Relaxed structures from a DFT study of SiCl2OCH(CH3)2 adsorbed on Si/Ti-terminated C54-TiSi2(131) (axes a < b < c)

They can include metastable forms and reference structures, such as a clean host or a free molecule. Learned potentials proposed many of the starting structures, and made any amorphous part.

A slab (C3Cl2H7OSi49Ti24), relaxed in rev-vdW-DF2 with the first 36 atoms held:
86
Lattice="11.2998 0 0 -0.3276 9.7828 0 0 0 25" pbc="T T F"
Ti 2.534 0.134 6.02
Si -0.004 1.211 6
Si 8.731 2.317 6.04
Ti 6.192 3.394 6.02
Si 3.653 4.472 6
Si 1.088 5.578 6.04
Ti 9.849 6.655 6.02
Si 7.311 7.733 6
Si 4.746 8.839 6.04
Si 6.667 0.95 6.575
Si 4.103 2.057 6.615
Ti 1.564 3.134 6.596
Si 10.325 4.211 6.575
Si 7.76 5.317 6.615
Ti 5.221 6.395 6.596
Si 2.682 7.472 6.575
Si 0.117 8.578 6.615
Ti 8.879 9.656 6.596
Si 4.083 0.167 8.302
Si 1.518 1.274 8.342
Ti 10.279 2.351 8.322
Si 7.74 3.428 8.302
Si 5.175 4.535 8.342
Ti 2.636 5.612 8.322
Si 0.098 6.689 8.302
Si 8.832 7.796 8.342
Ti 6.294 8.873 8.322
Si 8.189 1.013 8.918
Ti 5.651 2.09 8.898
Si 3.112 3.168 8.878
Si 0.547 4.274 8.918
Ti 9.308 5.351 8.898
Si 6.769 6.428 8.878
Si 4.204 7.535 8.918
Ti 1.666 8.612 8.898
Si 10.427 9.69 8.878
Ti 3.042 1.331 10.641
Si 0.518 2.388 10.622
Si 4.164 5.655 10.615
Si 5.625 0.239 10.666
Si 9.255 3.511 10.684
Ti 6.702 4.586 10.683
Si 1.603 6.787 10.695
Ti 10.367 7.857 10.69
Si 7.842 8.905 10.652
Ti 9.753 1.036 11.186
Si 7.223 2.14 11.216
Si 4.6 3.274 11.245
Ti 2.079 4.305 11.178
Si 10.883 5.405 11.182
Ti 5.757 7.535 11.201
Si 3.234 8.672 11.196
Si 0.966 0.005 11.306
Si 8.276 6.504 11.284
Si 4.634 1.302 12.73
Ti 10.781 3.528 12.889
Si 8.324 4.498 12.928
Ti 3.138 6.784 12.882
Si 0.701 7.834 12.94
Ti 7.065 0.291 12.983
Si 1.973 2.473 12.952
Si 5.606 5.712 12.988
Si 9.3 9.019 13.002
Si 3.551 4.304 13.433
Ti 9.861 6.52 13.441
Si 7.339 7.512 13.435
Si 4.738 8.586 13.44
Si -0.025 1.044 13.512
Si 8.815 2.022 13.528
Ti 6.16 3.239 13.542
Si 1.095 5.36 13.523
Ti 2.614 0.037 13.582
Si 6.086 0.922 15.258
O 6.005 2.64 15.535
Cl 3.741 0.608 15.774
H 4.855 5.106 16.104
H 7.407 4.838 16.228
H 3.813 3.743 16.611
C 5.938 3.37 16.831
C 4.738 4.292 16.835
H 8.102 3.373 16.99
C 7.263 4.083 17.019
Cl 6.821 0.2 17.098
H 5.816 2.586 17.591
H 4.64 4.745 17.833
H 7.273 4.598 17.991

A slab (C3Cl2H7OSi49Ti24), relaxed in rev-vdW-DF2 with the first 36 atoms held:
86
Lattice="11.2998 0 0 -0.3276 9.7828 0 0 0 25" pbc="T T F"
Ti 2.534 0.134 6.02
Si -0.004 1.211 6
Si 8.731 2.317 6.04
Ti 6.192 3.394 6.02
Si 3.653 4.472 6
Si 1.088 5.578 6.04
Ti 9.849 6.655 6.02
Si 7.311 7.733 6
Si 4.746 8.839 6.04
Si 6.667 0.95 6.575
Si 4.103 2.057 6.615
Ti 1.564 3.134 6.596
Si 10.325 4.211 6.575
Si 7.76 5.317 6.615
Ti 5.221 6.395 6.596
Si 2.682 7.472 6.575
Si 0.117 8.578 6.615
Ti 8.879 9.656 6.596
Si 4.083 0.167 8.302
Si 1.518 1.274 8.342
Ti 10.279 2.351 8.322
Si 7.74 3.428 8.302
Si 5.175 4.535 8.342
Ti 2.636 5.612 8.322
Si 0.098 6.689 8.302
Si 8.832 7.796 8.342
Ti 6.294 8.873 8.322
Si 8.189 1.013 8.918
Ti 5.651 2.09 8.898
Si 3.112 3.168 8.878
Si 0.547 4.274 8.918
Ti 9.308 5.351 8.898
Si 6.769 6.428 8.878
Si 4.204 7.535 8.918
Ti 1.666 8.612 8.898
Si 10.427 9.69 8.878
Ti 6.7 4.591 10.641
Si 4.176 5.649 10.622
Si 7.822 8.916 10.615
Si 5.588 0.266 10.695
Ti 3.053 1.335 10.69
Si 0.527 2.384 10.652
Si 9.283 3.5 10.666
Si 1.613 6.772 10.684
Ti 10.36 7.847 10.683
Ti 9.742 1.013 11.201
Si 7.219 2.151 11.196
Ti 2.111 4.296 11.186
Si 10.88 5.401 11.216
Si 8.258 6.535 11.244
Ti 5.737 7.566 11.178
Si 3.241 8.666 11.182
Si 4.623 3.266 11.306
Si 0.634 9.765 11.284
Si 8.291 4.564 12.73
Ti 7.123 0.262 12.882
Si 4.686 1.312 12.94
Ti 3.139 6.789 12.889
Si 0.682 7.759 12.927
Si 1.985 2.497 13.002
Ti 10.723 3.552 12.983
Si 5.631 5.734 12.952
Si 9.264 8.974 12.988
Si 0.024 0.991 13.435
Si 8.723 2.065 13.439
Si 7.209 7.565 13.432
Ti 2.219 9.781 13.441
Si 3.633 4.304 13.511
Si 1.173 5.283 13.528
Ti 9.818 6.501 13.54
Si 4.753 8.621 13.523
Ti 6.272 3.298 13.582
Si 9.746 4.185 15.259
O 9.664 5.903 15.533
Cl 7.399 3.866 15.773
H 8.451 8.34 16.111
H 11.01 8.146 16.194
H 7.456 6.946 16.631
C 9.594 6.638 16.827
C 8.367 7.524 16.844
H 0.459 6.707 16.954
C 10.9 7.392 16.991
Cl 10.482 3.466 17.099
H 9.507 5.854 17.593
H 8.266 7.975 17.843
H 10.908 7.912 17.959

A slab (C3Cl2H7OSi49Ti24), relaxed in rev-vdW-DF2 with the first 36 atoms held:
86
Lattice="11.2998 0 0 -0.3276 9.7828 0 0 0 25" pbc="T T F"
Ti 2.534 0.134 6.02
Si -0.004 1.211 6
Si 8.731 2.317 6.04
Ti 6.192 3.394 6.02
Si 3.653 4.472 6
Si 1.088 5.578 6.04
Ti 9.849 6.655 6.02
Si 7.311 7.733 6
Si 4.746 8.839 6.04
Si 6.667 0.95 6.575
Si 4.103 2.057 6.615
Ti 1.564 3.134 6.596
Si 10.325 4.211 6.575
Si 7.76 5.317 6.615
Ti 5.221 6.395 6.596
Si 2.682 7.472 6.575
Si 0.117 8.578 6.615
Ti 8.879 9.656 6.596
Si 4.083 0.167 8.302
Si 1.518 1.274 8.342
Ti 10.279 2.351 8.322
Si 7.74 3.428 8.302
Si 5.175 4.535 8.342
Ti 2.636 5.612 8.322
Si 0.098 6.689 8.302
Si 8.832 7.796 8.342
Ti 6.294 8.873 8.322
Si 8.189 1.013 8.918
Ti 5.651 2.09 8.898
Si 3.112 3.168 8.878
Si 0.547 4.274 8.918
Ti 9.308 5.351 8.898
Si 6.769 6.428 8.878
Si 4.204 7.535 8.918
Ti 1.666 8.612 8.898
Si 10.427 9.69 8.878
Si 5.624 0.231 10.634
Si 0.494 2.397 10.598
Si 4.177 5.652 10.622
Si 7.842 8.898 10.607
Ti 3.041 1.346 10.721
Si 9.245 3.525 10.689
Ti 6.712 4.592 10.666
Si 1.612 6.791 10.698
Ti 10.361 7.851 10.681
Ti 9.732 1.035 11.183
Si 7.233 2.14 11.194
Ti 2.092 4.297 11.209
Si 10.886 5.41 11.172
Ti 5.757 7.558 11.197
Si 3.246 8.681 11.194
Si 0.941 0.005 11.273
Si 4.636 3.251 11.323
Si 8.267 6.517 11.279
Ti 7.158 0.238 12.863
Si 4.771 1.208 12.886
Ti 10.756 3.549 12.886
Si 8.323 4.532 12.879
Ti 3.147 6.831 12.893
Si 0.694 7.84 12.926
Si 1.84 2.477 12.977
Si 5.662 5.753 13.004
Si 9.294 8.987 12.974
Si 3.622 4.417 13.405
Ti 9.864 6.52 13.446
Ti 2.574 0.043 13.539
Si 11.182 1.054 13.499
Si 8.762 2.044 13.505
Si 1.07 5.395 13.499
Si 7.293 7.554 13.511
Si 4.84 8.559 13.542
Ti 6.173 3.243 13.66
Si 3.514 2.327 14.748
O 3.119 0.718 15.403
Cl 6.481 3.416 15.893
H 2.572 7.879 16.105
H 1.032 8.765 16.354
Cl 3.05 3.361 16.542
H 4.797 9.081 16.566
C 2.056 8.622 16.734
C 3.144 0.15 16.764
C 4.586 0.01 17.211
H 5.107 0.978 17.186
H 2.616 0.885 17.392
H 1.987 8.211 17.752
H 4.289 9.413 18.243

A slab (C3Cl2H7OSi49Ti24), relaxed in rev-vdW-DF2 with the first 36 atoms held:
86
Lattice="11.2998 0 0 -0.3276 9.7828 0 0 0 25" pbc="T T F"
Ti 2.534 0.134 6.02
Si -0.004 1.211 6
Si 8.731 2.317 6.04
Ti 6.192 3.394 6.02
Si 3.653 4.472 6
Si 1.088 5.578 6.04
Ti 9.849 6.655 6.02
Si 7.311 7.733 6
Si 4.746 8.839 6.04
Si 6.667 0.95 6.575
Si 4.103 2.057 6.615
Ti 1.564 3.134 6.596
Si 10.325 4.211 6.575
Si 7.76 5.317 6.615
Ti 5.221 6.395 6.596
Si 2.682 7.472 6.575
Si 0.117 8.578 6.615
Ti 8.879 9.656 6.596
Si 4.083 0.167 8.302
Si 1.518 1.274 8.342
Ti 10.279 2.351 8.322
Si 7.74 3.428 8.302
Si 5.175 4.535 8.342
Ti 2.636 5.612 8.322
Si 0.098 6.689 8.302
Si 8.832 7.796 8.342
Ti 6.294 8.873 8.322
Si 8.189 1.013 8.918
Ti 5.651 2.09 8.898
Si 3.112 3.168 8.878
Si 0.547 4.274 8.918
Ti 9.308 5.351 8.898
Si 6.769 6.428 8.878
Si 4.204 7.535 8.918
Ti 1.666 8.612 8.898
Si 10.427 9.69 8.878
Ti 3.043 1.331 10.64
Si 0.52 2.39 10.623
Si 4.164 5.652 10.607
Si 5.625 0.239 10.666
Si 9.256 3.511 10.684
Ti 6.706 4.581 10.671
Si 1.602 6.786 10.693
Ti 10.366 7.856 10.689
Si 7.84 8.907 10.654
Ti 9.753 1.037 11.187
Si 7.222 2.139 11.22
Ti 2.082 4.306 11.194
Si 10.883 5.405 11.183
Ti 5.754 7.535 11.195
Si 3.232 8.671 11.194
Si 0.965 0.005 11.301
Si 4.601 3.277 11.259
Si 8.274 6.503 11.278
Si 4.628 1.3 12.726
Ti 10.783 3.529 12.89
Si 8.319 4.499 12.928
Si 5.598 5.692 12.945
Ti 3.14 6.78 12.879
Si 0.696 7.833 12.941
Ti 7.061 0.297 12.995
Si 1.976 2.467 12.953
Si 9.296 9.019 12.999
Ti 9.851 6.522 13.439
Si 7.326 7.508 13.424
Si 4.741 8.582 13.44
Si -0.027 1.044 13.509
Si 8.812 2.036 13.526
Si 3.555 4.305 13.479
Si 1.081 5.373 13.52
Ti 2.607 0.029 13.57
Ti 6.17 3.219 13.559
Si 6.04 0.905 15.275
O 5.958 2.614 15.579
H 6.177 5.248 15.667
Cl 3.712 0.568 15.772
H 4.314 3.663 16.265
C 5.34 3.481 16.632
C 6.138 4.768 16.657
Cl 6.83 0.052 17.03
H 7.168 4.576 16.995
H 5.667 5.483 17.349
H 4.727 1.879 17.987
C 5.3 2.813 17.991
H 6.312 2.611 18.367
H 4.805 3.509 18.685

A slab (C3Cl2H7OSi49Ti24), relaxed in rev-vdW-DF2 with the first 36 atoms held:
86
Lattice="11.2998 0 0 -0.3276 9.7828 0 0 0 25" pbc="T T F"
Ti 2.534 0.134 6.02
Si -0.004 1.211 6
Si 8.731 2.317 6.04
Ti 6.192 3.394 6.02
Si 3.653 4.472 6
Si 1.088 5.578 6.04
Ti 9.849 6.655 6.02
Si 7.311 7.733 6
Si 4.746 8.839 6.04
Si 6.667 0.95 6.575
Si 4.103 2.057 6.615
Ti 1.564 3.134 6.596
Si 10.325 4.211 6.575
Si 7.76 5.317 6.615
Ti 5.221 6.395 6.596
Si 2.682 7.472 6.575
Si 0.117 8.578 6.615
Ti 8.879 9.656 6.596
Si 4.083 0.167 8.302
Si 1.518 1.274 8.342
Ti 10.279 2.351 8.322
Si 7.74 3.428 8.302
Si 5.175 4.535 8.342
Ti 2.636 5.612 8.322
Si 0.098 6.689 8.302
Si 8.832 7.796 8.342
Ti 6.294 8.873 8.322
Si 8.189 1.013 8.918
Ti 5.651 2.09 8.898
Si 3.112 3.168 8.878
Si 0.547 4.274 8.918
Ti 9.308 5.351 8.898
Si 6.769 6.428 8.878
Si 4.204 7.535 8.918
Ti 1.666 8.612 8.898
Si 10.427 9.69 8.878
Si 0.518 2.382 10.623
Si 4.169 5.641 10.617
Ti 10.372 7.834 10.633
Si 7.821 8.914 10.598
Si 5.6 0.262 10.688
Ti 3.043 1.331 10.678
Si 9.247 3.53 10.701
Ti 6.699 4.597 10.69
Si 1.62 6.762 10.657
Si 7.219 2.153 11.181
Ti 2.085 4.29 11.234
Si 10.875 5.414 11.213
Ti 5.742 7.559 11.19
Si 3.245 8.665 11.174
Ti 9.726 1.047 11.251
Si 4.602 3.259 11.287
Si 8.277 6.53 11.284
Si 0.64 9.757 11.272
Si 0.697 7.796 12.815
Si 9.215 8.915 12.832
Ti 7.131 0.286 12.901
Si 4.669 1.276 12.92
Ti 10.787 3.566 12.898
Ti 3.145 6.784 12.865
Si 2.009 2.451 13.021
Si 8.332 4.611 12.973
Si 5.622 5.738 12.97
Si 11.237 1.082 13.403
Ti 6.198 3.276 13.444
Si 8.66 2.199 13.499
Si 3.631 4.308 13.517
Si 1.122 5.355 13.544
Si 7.205 7.574 13.518
Si 4.759 8.614 13.466
Ti 2.228 9.737 13.541
Ti 9.893 6.589 13.557
Si -0.168 9.727 15.411
O 1.517 9.523 15.558
Cl 10.341 7.715 15.877
H 3.419 7.574 15.997
H 4.435 0.289 16.12
H 1.834 7.076 16.66
C 2.689 7.753 16.801
C 2.252 9.203 16.823
C 3.714 0.416 16.944
H 3.336 1.448 16.931
Cl 10.89 0.926 17.171
H 1.517 9.37 17.625
H 3.17 7.509 17.76
H 4.251 0.251 17.89
